Relaxed structures from a DFT study of Sb on Cu's site at the 1/2⟨110⟩ edge dislocation in Cu (Fm-3m)

They can include metastable forms and reference structures, such as a clean host or a free molecule. Learned potentials proposed many of the starting structures, and made any amorphous part.

The defect in the dipole's cell (Cu743Sb), relaxed in PBEsol with the first 504 atoms held:
744
Lattice="39.2928 0 0 0.0652 24.6673 2.1821 0 0 8.7284" pbc="T T T"
Cu 5.089 1.185 0.643
Cu 7.713 1.241 0.63
Cu 12.999 1.242 0.629
Cu 15.63 1.194 0.639
Cu 10.354 1.254 0.627
Cu 18.799 7.198 0.646
Cu 26.096 0.787 0.714
Cu 28.706 0.751 0.716
Cu 23.487 0.863 0.704
Cu 20.872 0.974 0.684
Cu 2.47 1.083 0.664
Cu 18.251 1.096 0.66
Cu 4.413 7.314 0.707
Cu 16.393 7.328 0.745
Cu 6.801 7.376 0.841
Cu 14.007 7.36 0.882
Cu 9.194 7.347 0.952
Cu 11.606 7.337 0.968
Cu 11.69 3.262 1.247
Cu 1.09 3.043 1.344
Cu 19.637 3.057 1.338
Cu 3.714 3.163 1.313
Cu 6.355 3.248 1.277
Cu 14.358 3.248 1.267
Cu 17.007 3.177 1.303
Cu 9.016 3.266 1.251
Cu 25.071 9.005 1.345
Cu 27.552 8.967 1.328
Cu 27.433 2.8 1.384
Cu 30.016 2.782 1.385
Cu 32.599 2.797 1.386
Cu 35.184 2.846 1.381
Cu 22.25 2.94 1.364
Cu 24.846 2.852 1.379
Cu 37.776 2.931 1.367
Cu 22.6 9.085 1.366
Cu 20.147 9.207 1.397
Cu 3.089 9.328 1.43
Cu 17.708 9.346 1.448
Cu 22.742 15.31 1.433
Cu 5.526 9.432 1.498
Cu 15.269 9.433 1.52
Cu 20.303 15.45 1.482
Cu 15.375 15.643 1.532
Cu 17.848 15.568 1.511
Cu 7.921 15.679 1.546
Cu 12.893 15.679 1.548
Cu 10.399 9.442 1.607
Cu 12.832 9.444 1.587
Cu 7.966 9.455 1.571
Cu 10.407 15.689 1.554
Cu 10.356 5.27 1.825
Cu 13.034 5.269 1.841
Cu 4.961 5.233 1.935
Cu 15.742 5.24 1.909
Cu 7.671 5.276 1.856
Cu 21.044 5.02 2.031
Cu 38.989 5.01 2.039
Cu 2.3 5.124 2.001
Cu 18.425 5.138 1.986
Cu 28.745 4.833 2.072
Cu 31.298 4.831 2.073
Cu 23.625 4.925 2.056
Cu 26.189 4.862 2.068
Cu 33.853 4.858 2.071
Cu 36.414 4.918 2.061
Cu 23.883 11.112 2.106
Cu 26.346 11.054 2.075
Cu 21.429 11.22 2.137
Cu 24.061 17.325 2.143
Cu 18.982 11.357 2.171
Cu 4.266 11.46 2.203
Cu 6.72 11.522 2.248
Cu 16.533 11.468 2.212
Cu 21.652 17.459 2.234
Cu 24.803 23.457 2.235
Cu 22.181 23.559 2.213
Cu 19.561 23.681 2.189
Cu 3.9 23.779 2.171
Cu 16.947 23.789 2.17
Cu 6.506 23.856 2.16
Cu 9.114 23.892 2.158
Cu 11.727 23.894 2.159
Cu 14.338 23.862 2.16
Cu 9.175 11.532 2.286
Cu 11.625 11.528 2.291
Cu 14.078 11.518 2.26
Cu 19.193 17.585 2.266
Cu 6.636 17.729 2.274
Cu 14.188 17.732 2.275
Cu 16.699 17.677 2.273
Cu 9.154 17.755 2.276
Cu 11.671 17.755 2.277
Cu 3.779 1.138 2.835
Cu 6.399 1.22 2.817
Cu 14.316 1.224 2.814
Cu 16.941 1.15 2.831
Cu 9.031 1.251 2.81
Cu 11.678 1.251 2.809
Cu 24.998 6.94 2.784
Cu 27.512 6.899 2.781
Cu 30.03 6.886 2.78
Cu 32.547 6.896 2.782
Cu 35.064 6.934 2.784
Cu 22.495 7.017 2.787
Cu 37.572 7.008 2.784
Cu 0.765 7.115 2.794
Cu 20.02 7.13 2.805
Cu 3.209 7.248 2.841
Cu 25.143 13.148 2.826
Cu 24.791 0.82 2.893
Cu 27.4 0.765 2.898
Cu 22.18 0.915 2.877
Cu 1.16 1.023 2.858
Cu 19.562 1.036 2.854
Cu 17.591 7.269 2.869
Cu 22.69 13.235 2.871
Cu 20.244 13.369 2.907
Cu 17.794 13.494 2.938
Cu 5.608 7.36 2.953
Cu 15.2 7.36 2.996
Cu 5.47 13.57 2.965
Cu 7.936 13.607 2.993
Cu 10.403 13.612 3.007
Cu 12.869 13.604 2.997
Cu 15.334 13.572 2.97
Cu 20.692 19.578 3.042
Cu 18.099 19.684 3.009
Cu 7.864 19.8 2.985
Cu 10.417 19.815 2.985
Cu 12.971 19.803 2.987
Cu 15.529 19.76 2.993
Cu 12.81 7.347 3.118
Cu 7.995 7.365 3.088
Cu 23.334 19.458 3.099
Cu 10.399 7.336 3.155
Cu 7.683 3.263 3.444
Cu 10.353 3.264 3.428
Cu 13.026 3.259 3.437
Cu 20.946 2.996 3.534
Cu 39.077 2.984 3.539
Cu 2.4 3.104 3.512
Cu 18.324 3.12 3.504
Cu 5.032 3.214 3.477
Cu 15.685 3.222 3.467
Cu 23.833 9.04 3.537
Cu 26.311 8.982 3.518
Cu 28.795 8.958 3.506
Cu 26.14 2.821 3.565
Cu 28.725 2.787 3.567
Cu 31.308 2.786 3.568
Cu 33.891 2.817 3.567
Cu 23.549 2.892 3.555
Cu 36.479 2.884 3.558
Cu 21.371 9.142 3.562
Cu 1.87 9.259 3.587
Cu 18.926 9.278 3.602
Cu 4.307 9.389 3.643
Cu 23.96 15.253 3.582
Cu 21.523 15.38 3.643
Cu 14.05 9.445 3.74
Cu 16.489 9.4 3.664
Cu 6.747 9.452 3.719
Cu 19.077 15.513 3.68
Cu 16.613 15.611 3.704
Cu 6.678 15.664 3.721
Cu 9.164 15.687 3.733
Cu 11.65 15.686 3.735
Cu 14.135 15.665 3.723
Cu 22.108 21.536 3.732
Cu 19.487 21.659 3.703
Cu 6.545 21.821 3.673
Cu 14.296 21.827 3.674
Cu 16.885 21.76 3.683
Cu 9.128 21.856 3.671
Cu 11.711 21.858 3.672
Cu 9.183 9.448 3.778
Cu 11.615 9.441 3.786
Cu 24.745 21.429 3.769
Cu 9.018 5.274 4.016
Cu 11.693 5.269 4.009
Cu 17.093 5.196 4.133
Cu 6.315 5.265 4.074
Cu 14.385 5.262 4.051
Cu 24.909 4.889 4.246
Cu 35.132 4.884 4.25
Cu 22.338 4.968 4.228
Cu 37.699 4.961 4.234
Cu 0.993 5.065 4.204
Cu 19.741 5.077 4.194
Cu 3.622 5.183 4.154
Cu 27.468 4.844 4.253
Cu 30.021 4.828 4.255
Cu 32.575 4.841 4.255
Cu 25.114 11.077 4.273
Cu 22.654 11.16 4.304
Cu 20.205 11.288 4.336
Cu 5.203 23.822 4.347
Cu 15.642 23.831 4.346
Cu 7.809 23.879 4.34
Cu 10.42 23.897 4.341
Cu 13.033 23.882 4.341
Cu 17.758 11.419 4.373
Cu 5.492 11.499 4.407
Cu 15.305 11.501 4.418
Cu 22.862 17.388 4.38
Cu 20.428 17.526 4.438
Cu 26.115 23.425 4.424
Cu 23.492 23.503 4.407
Cu 20.87 23.62 4.383
Cu 18.253 23.739 4.361
Cu 7.948 11.531 4.452
Cu 10.4 11.53 4.475
Cu 12.851 11.526 4.461
Cu 17.949 17.636 4.453
Cu 7.895 17.745 4.457
Cu 12.93 17.747 4.459
Cu 15.445 17.709 4.456
Cu 10.413 17.758 4.459
Cu 20.872 0.974 5.048
Cu 2.47 1.083 5.029
Cu 18.251 1.096 5.024
Cu 5.089 1.185 5.007
Cu 7.713 1.241 4.994
Cu 12.999 1.242 4.993
Cu 15.63 1.194 5.003
Cu 10.354 1.254 4.991
Cu 26.254 6.915 4.964
Cu 28.771 6.889 4.962
Cu 31.288 6.888 4.963
Cu 33.806 6.911 4.966
Cu 23.744 6.974 4.967
Cu 36.32 6.966 4.966
Cu 21.253 7.069 4.975
Cu 38.819 7.058 4.969
Cu 1.993 7.179 4.992
Cu 18.799 7.198 5.011
Cu 23.916 13.183 5.031
Cu 26.096 0.787 5.079
Cu 28.706 0.751 5.08
Cu 23.487 0.863 5.068
Cu 4.413 7.314 5.071
Cu 16.393 7.328 5.109
Cu 21.467 13.3 5.072
Cu 19.02 13.436 5.105
Cu 16.565 13.54 5.136
Cu 6.801 7.376 5.206
Cu 14.007 7.36 5.246
Cu 6.703 13.594 5.162
Cu 9.17 13.612 5.185
Cu 11.636 13.61 5.187
Cu 14.101 13.593 5.167
Cu 22.005 19.517 5.248
Cu 19.391 19.634 5.205
Cu 16.812 19.727 5.182
Cu 6.586 19.781 5.169
Cu 9.141 19.811 5.166
Cu 11.694 19.812 5.167
Cu 14.249 19.785 5.171
Cu 9.194 7.347 5.316
Cu 11.606 7.337 5.332
Cu 24.681 19.411 5.322
Cu 6.355 3.248 5.641
Cu 14.358 3.248 5.632
Cu 9.016 3.266 5.615
Cu 11.69 3.262 5.612
Cu 27.433 2.8 5.749
Cu 35.184 2.846 5.746
Cu 22.25 2.94 5.728
Cu 24.846 2.852 5.743
Cu 37.776 2.931 5.731
Cu 1.09 3.043 5.708
Cu 19.637 3.057 5.702
Cu 3.714 3.163 5.677
Cu 17.007 3.177 5.668
Cu 25.071 9.005 5.709
Cu 27.552 8.967 5.693
Cu 22.6 9.085 5.73
Cu 30.016 2.782 5.75
Cu 32.599 2.797 5.75
Cu 20.147 9.207 5.761
Cu 3.089 9.328 5.794
Cu 17.708 9.346 5.812
Cu 22.742 15.31 5.798
Cu 20.303 15.45 5.846
Cu 5.526 9.432 5.862
Cu 15.269 9.433 5.884
Cu 7.966 9.455 5.936
Cu 15.375 15.643 5.896
Cu 17.848 15.568 5.875
Cu 7.921 15.679 5.91
Cu 10.407 15.689 5.918
Cu 12.893 15.679 5.912
Cu 23.424 21.477 5.933
Cu 20.795 21.598 5.898
Cu 18.184 21.713 5.874
Cu 5.251 21.791 5.859
Cu 7.837 21.843 5.854
Cu 13.003 21.847 5.855
Cu 15.589 21.798 5.86
Cu 10.42 21.861 5.854
Cu 10.399 9.442 5.971
Cu 12.832 9.444 5.951
Cu 7.671 5.276 6.22
Cu 10.356 5.27 6.189
Cu 13.034 5.268 6.205
Cu 18.425 5.138 6.35
Cu 4.961 5.233 6.299
Cu 15.742 5.24 6.273
Cu 28.745 4.833 6.436
Cu 31.298 4.831 6.437
Cu 23.625 4.925 6.421
Cu 26.189 4.862 6.432
Cu 33.853 4.858 6.435
Cu 36.414 4.918 6.425
Cu 21.044 5.02 6.395
Cu 38.989 5.01 6.403
Cu 2.3 5.124 6.365
Cu 26.346 11.054 6.439
Cu 23.883 11.112 6.471
Cu 21.429 11.22 6.501
Cu 18.982 11.357 6.535
Cu 24.061 17.325 6.507
Cu 3.9 23.779 6.536
Cu 16.947 23.789 6.534
Cu 6.506 23.856 6.524
Cu 9.114 23.892 6.523
Cu 11.727 23.894 6.523
Cu 14.338 23.862 6.525
Cu 4.266 11.46 6.567
Cu 6.72 11.522 6.612
Cu 9.175 11.532 6.65
Cu 14.078 11.518 6.624
Cu 16.533 11.468 6.577
Cu 21.652 17.459 6.599
Cu 19.193 17.585 6.631
Cu 6.636 17.729 6.638
Cu 14.188 17.732 6.639
Cu 16.699 17.677 6.637
Cu 9.154 17.755 6.641
Cu 11.671 17.755 6.642
Cu 24.803 23.457 6.599
Cu 22.181 23.559 6.577
Cu 19.561 23.681 6.553
Cu 11.625 11.528 6.655
Cu 24.998 6.94 7.148
Cu 27.512 6.899 7.145
Cu 30.03 6.886 7.144
Cu 32.547 6.896 7.146
Cu 35.064 6.934 7.148
Cu 37.572 7.008 7.148
Cu 22.18 0.915 7.241
Cu 1.16 1.023 7.222
Cu 19.562 1.036 7.218
Cu 3.779 1.138 7.199
Cu 6.399 1.22 7.181
Cu 14.316 1.224 7.178
Cu 16.941 1.15 7.195
Cu 9.031 1.251 7.173
Cu 11.678 1.251 7.173
Cu 22.495 7.017 7.151
Cu 0.765 7.115 7.157
Cu 20.02 7.13 7.168
Cu 3.209 7.248 7.204
Cu 17.591 7.269 7.233
Cu 25.143 13.148 7.19
Cu 22.69 13.235 7.235
Cu 24.791 0.82 7.256
Cu 27.4 0.765 7.262
Cu 5.608 7.36 7.316
Cu 20.244 13.369 7.271
Cu 17.794 13.494 7.303
Cu 5.47 13.57 7.33
Cu 15.334 13.572 7.334
Cu 7.864 19.8 7.349
Cu 10.417 19.815 7.349
Cu 15.2 7.36 7.36
Cu 7.936 13.607 7.357
Cu 10.403 13.612 7.371
Cu 12.869 13.604 7.362
Cu 20.692 19.578 7.406
Cu 18.099 19.684 7.374
Cu 12.971 19.803 7.351
Cu 15.529 19.76 7.357
Cu 10.399 7.336 7.519
Cu 12.809 7.347 7.482
Cu 7.995 7.365 7.452
Cu 23.334 19.458 7.463
Cu 5.032 3.214 7.841
Cu 15.685 3.222 7.83
Cu 7.683 3.263 7.808
Cu 10.353 3.264 7.792
Cu 13.026 3.259 7.801
Cu 26.14 2.821 7.929
Cu 28.725 2.787 7.931
Cu 31.308 2.786 7.932
Cu 33.891 2.817 7.931
Cu 23.549 2.892 7.919
Cu 36.479 2.884 7.921
Cu 20.946 2.996 7.898
Cu 39.077 2.984 7.902
Cu 2.4 3.104 7.875
Cu 18.324 3.12 7.868
Cu 23.833 9.04 7.901
Cu 26.311 8.982 7.882
Cu 28.795 8.958 7.869
Cu 21.371 9.142 7.926
Cu 23.96 15.253 7.947
Cu 1.87 9.259 7.951
Cu 18.926 9.278 7.965
Cu 4.307 9.389 8.007
Cu 16.489 9.4 8.028
Cu 21.523 15.379 8.007
Cu 19.077 15.513 8.045
Cu 6.545 21.821 8.037
Cu 14.296 21.827 8.038
Cu 16.885 21.76 8.048
Cu 9.128 21.856 8.036
Cu 11.711 21.858 8.036
Cu 9.183 9.448 8.142
Cu 14.05 9.445 8.104
Cu 6.747 9.452 8.083
Cu 16.613 15.611 8.069
Cu 6.678 15.664 8.086
Cu 9.164 15.687 8.098
Cu 11.65 15.686 8.099
Cu 14.135 15.665 8.088
Cu 24.745 21.429 8.134
Cu 22.108 21.536 8.097
Cu 19.487 21.659 8.067
Cu 11.615 9.441 8.15
Cu 6.315 5.265 8.438
Cu 9.018 5.274 8.38
Cu 11.693 5.269 8.373
Cu 14.385 5.262 8.414
Cu 3.622 5.183 8.518
Cu 17.093 5.196 8.497
Cu 27.468 4.844 8.616
Cu 30.021 4.828 8.618
Cu 32.575 4.841 8.619
Cu 24.909 4.889 8.609
Cu 35.132 4.884 8.613
Cu 22.338 4.968 8.592
Cu 37.699 4.961 8.597
Cu 0.993 5.065 8.568
Cu 19.741 5.077 8.558
Cu 25.114 11.077 8.637
Cu 22.654 11.16 8.668
Cu 20.205 11.288 8.699
Cu 17.758 11.419 8.737
Cu 22.862 17.388 8.744
Cu 20.87 23.62 8.748
Cu 18.253 23.739 8.725
Cu 5.203 23.822 8.711
Cu 15.642 23.831 8.711
Cu 7.809 23.879 8.705
Cu 10.42 23.897 8.706
Cu 13.033 23.882 8.706
Cu 5.492 11.499 8.771
Cu 7.948 11.531 8.816
Cu 10.4 11.53 8.839
Cu 12.851 11.526 8.825
Cu 15.305 11.501 8.782
Cu 20.428 17.526 8.803
Cu 17.949 17.636 8.818
Cu 7.895 17.745 8.822
Cu 12.93 17.747 8.823
Cu 15.445 17.709 8.821
Cu 10.413 17.758 8.824
Cu 26.115 23.425 8.789
Cu 23.492 23.503 8.771
Cu 26.254 6.915 9.328
Cu 28.771 6.889 9.326
Cu 31.288 6.888 9.327
Cu 33.806 6.911 9.329
Cu 23.744 6.974 9.331
Cu 36.32 6.966 9.33
Cu 21.253 7.069 9.338
Cu 38.819 7.058 9.332
Cu 1.993 7.179 9.356
Cu 23.916 13.183 9.396
Cu 21.467 13.3 9.436
Cu 19.02 13.436 9.47
Cu 16.565 13.54 9.501
Cu 6.703 13.594 9.527
Cu 9.17 13.612 9.549
Cu 14.101 13.593 9.532
Cu 16.812 19.727 9.546
Cu 6.586 19.781 9.534
Cu 9.141 19.811 9.531
Cu 11.694 19.812 9.532
Cu 14.249 19.785 9.536
Cu 11.636 13.61 9.552
Cu 22.005 19.517 9.613
Cu 19.391 19.634 9.57
Cu 24.681 19.411 9.687
Cu 18.184 21.713 10.239
Cu 5.251 21.791 10.224
Cu 7.837 21.843 10.218
Cu 13.003 21.847 10.22
Cu 15.589 21.798 10.224
Cu 10.42 21.861 10.219
Cu 23.424 21.477 10.297
Cu 20.795 21.598 10.263
Cu 31.315 0.755 0.716
Cu 33.925 0.788 0.712
Cu 36.533 0.859 0.704
Cu 39.148 0.968 0.689
Cu 30.037 8.954 1.322
Cu 32.524 8.957 1.33
Cu 35.008 8.99 1.345
Cu 37.483 9.069 1.361
Cu 0.648 9.19 1.385
Cu 34.927 15.146 1.411
Cu 25.178 15.215 1.361
Cu 37.381 15.286 1.446
Cu 0.524 15.436 1.476
Cu 2.974 15.558 1.506
Cu 5.441 15.64 1.528
Cu 28.829 17.304 1.917
Cu 31.233 17.296 1.93
Cu 26.439 17.281 2.006
Cu 28.811 11.034 2.052
Cu 31.278 11.029 2.055
Cu 33.744 11.036 2.079
Cu 36.209 11.09 2.107
Cu 38.664 11.203 2.131
Cu 33.62 17.244 2.097
Cu 1.819 11.339 2.162
Cu 36.089 17.339 2.189
Cu 38.504 17.451 2.232
Cu 27.426 23.406 2.248
Cu 32.702 23.416 2.242
Cu 35.338 23.465 2.226
Cu 37.975 23.567 2.22
Cu 1.293 23.674 2.194
Cu 1.657 17.577 2.268
Cu 4.138 17.671 2.273
Cu 30.063 23.398 2.253
Cu 27.596 13.118 2.779
Cu 30.047 13.113 2.762
Cu 32.5 13.105 2.79
Cu 34.956 13.118 2.845
Cu 30.01 0.75 2.898
Cu 32.623 0.765 2.896
Cu 35.229 0.816 2.889
Cu 37.837 0.905 2.877
Cu 37.409 13.216 2.874
Cu 0.564 13.352 2.899
Cu 3.013 13.481 2.932
Cu 2.745 19.678 3.015
Cu 5.309 19.756 2.993
Cu 36.826 19.476 3.12
Cu 0.159 19.573 3.052
Cu 26.034 19.384 3.18
Cu 28.724 19.375 3.226
Cu 31.386 19.372 3.226
Cu 34.078 19.391 3.192
Cu 31.281 8.954 3.506
Cu 33.766 8.972 3.519
Cu 36.247 9.026 3.535
Cu 26.397 15.199 3.504
Cu 28.83 15.201 3.452
Cu 31.261 15.196 3.464
Cu 33.699 15.175 3.539
Cu 38.714 9.126 3.553
Cu 36.152 15.239 3.597
Cu 38.597 15.362 3.64
Cu 1.746 15.5 3.673
Cu 4.205 15.604 3.699
Cu 35.391 21.43 3.749
Cu 38.047 21.539 3.745
Cu 1.364 21.652 3.71
Cu 3.959 21.753 3.686
Cu 27.396 21.387 3.802
Cu 30.061 21.385 3.815
Cu 32.721 21.395 3.791
Cu 27.633 17.293 4.131
Cu 30.036 17.307 4.09
Cu 27.577 11.04 4.243
Cu 30.043 11.03 4.231
Cu 32.509 11.03 4.247
Cu 32.44 17.286 4.161
Cu 34.977 11.059 4.277
Cu 37.439 11.14 4.301
Cu 0.599 11.267 4.326
Cu 25.25 17.288 4.257
Cu 34.861 17.279 4.259
Cu 3.043 11.404 4.362
Cu 37.288 17.376 4.354
Cu 0.424 17.512 4.433
Cu 28.746 23.397 4.433
Cu 31.389 23.401 4.43
Cu 34.027 23.428 4.412
Cu 36.65 23.497 4.4
Cu 39.278 23.614 4.389
Cu 2.598 23.729 4.366
Cu 2.891 17.627 4.452
Cu 5.386 17.705 4.455
Cu 28.819 13.113 4.947
Cu 39.144 0.962 5.05
Cu 26.368 13.127 4.982
Cu 31.269 13.11 4.95
Cu 33.724 13.109 4.997
Cu 36.185 13.163 5.037
Cu 31.316 0.755 5.079
Cu 33.926 0.789 5.076
Cu 36.535 0.86 5.066
Cu 38.64 13.274 5.064
Cu 1.792 13.417 5.097
Cu 4.243 13.531 5.13
Cu 1.451 19.623 5.213
Cu 4.026 19.719 5.184
Cu 35.44 19.417 5.317
Cu 38.132 19.504 5.258
Cu 27.381 19.376 5.391
Cu 30.049 19.378 5.411
Cu 32.708 19.396 5.379
Cu 30.038 15.199 5.629
Cu 30.037 8.952 5.685
Cu 32.523 8.958 5.693
Cu 35.008 8.991 5.708
Cu 37.484 9.069 5.724
Cu 0.649 9.186 5.748
Cu 25.176 15.215 5.725
Cu 27.611 15.197 5.653
Cu 32.474 15.188 5.673
Cu 34.924 15.191 5.735
Cu 37.386 15.276 5.791
Cu 0.531 15.427 5.838
Cu 2.978 15.555 5.868
Cu 5.443 15.639 5.892
Cu 34.061 21.424 5.943
Cu 36.71 21.472 5.923
Cu 0.053 21.588 5.906
Cu 2.661 21.704 5.879
Cu 26.067 21.4 5.97
Cu 28.726 21.385 5.993
Cu 31.391 21.393 5.991
Cu 28.83 17.305 6.276
Cu 31.234 17.301 6.284
Cu 33.638 17.302 6.326
Cu 28.809 11.031 6.416
Cu 31.274 11.024 6.416
Cu 33.743 11.033 6.442
Cu 26.44 17.281 6.369
Cu 36.114 17.301 6.42
Cu 36.211 11.088 6.47
Cu 38.669 11.195 6.492
Cu 1.822 11.335 6.525
Cu 38.509 17.436 6.581
Cu 1.658 17.571 6.626
Cu 4.137 17.67 6.635
Cu 27.427 23.406 6.612
Cu 30.067 23.397 6.614
Cu 32.71 23.414 6.607
Cu 35.342 23.463 6.592
Cu 37.96 23.549 6.574
Cu 1.289 23.67 6.558
Cu 27.593 13.116 7.143
Cu 30.039 13.105 7.124
Cu 32.49 13.089 7.147
Cu 37.841 0.911 7.243
Cu 34.957 13.111 7.195
Cu 37.419 13.198 7.23
Cu 30.007 0.752 7.264
Cu 32.62 0.769 7.261
Cu 35.23 0.822 7.255
Cu 0.571 13.343 7.262
Cu 3.016 13.479 7.296
Cu 0.149 19.562 7.415
Cu 2.74 19.674 7.378
Cu 5.307 19.755 7.357
Cu 26.032 19.383 7.544
Cu 34.027 19.499 7.5
Cu 36.822 19.464 7.453
Cu 28.716 19.377 7.589
Cu 31.373 19.383 7.588
Cu 28.82 15.197 7.817
Cu 31.243 15.177 7.82
Cu 31.28 8.952 7.87
Cu 33.766 8.967 7.882
Cu 36.248 9.022 7.898
Cu 38.715 9.124 7.916
Cu 33.677 15.125 7.872
Cu 26.393 15.199 7.868
Cu 36.175 15.182 7.943
Cu 38.611 15.345 7.999
Cu 1.755 15.496 8.038
Cu 3.957 21.752 8.049
Cu 4.208 15.604 8.063
Cu 35.401 21.457 8.129
Cu 38.033 21.533 8.098
Cu 1.357 21.647 8.072
Cu 27.393 21.388 8.166
Cu 30.052 21.39 8.178
Cu 32.703 21.418 8.172
Cu 27.625 17.293 8.496
Cu 30.012 17.306 8.45
Cu 32.37 17.265 8.498
Cu 27.578 11.041 8.608
Cu 30.043 11.028 8.596
Cu 32.51 11.023 8.611
Cu 34.978 11.048 8.639
Cu 25.247 17.288 8.622
Sb 34.868 17.358 8.622
Cu 37.44 11.134 8.665
Cu 0.597 11.268 8.691
Cu 3.042 11.405 8.728
Cu 37.375 17.363 8.739
Cu 39.273 23.611 8.749
Cu 2.595 23.727 8.728
Cu 0.453 17.512 8.799
Cu 2.9 17.627 8.817
Cu 5.388 17.705 8.819
Cu 28.742 23.399 8.798
Cu 31.38 23.408 8.797
Cu 34.025 23.439 8.782
Cu 36.657 23.514 8.768
Cu 26.37 13.127 9.348
Cu 28.822 13.115 9.312
Cu 31.271 13.103 9.315
Cu 33.726 13.093 9.357
Cu 36.186 13.148 9.401
Cu 38.634 13.278 9.432
Cu 1.787 13.42 9.462
Cu 4.241 13.532 9.495
Cu 4.029 19.72 9.548
Cu 38.142 19.522 9.624
Cu 1.456 19.628 9.577
Cu 27.383 19.375 9.757
Cu 30.053 19.374 9.777
Cu 32.702 19.381 9.771
Cu 35.486 19.541 9.752
Cu 27.612 15.198 10.019
Cu 30.042 15.2 9.995
Cu 32.47 15.17 10.038
Cu 2.663 21.706 10.242
Cu 26.067 21.4 10.334
Cu 34.037 21.424 10.33
Cu 36.75 21.519 10.308
Cu 0.062 21.597 10.27
Cu 28.726 21.384 10.358
Cu 31.382 21.393 10.358
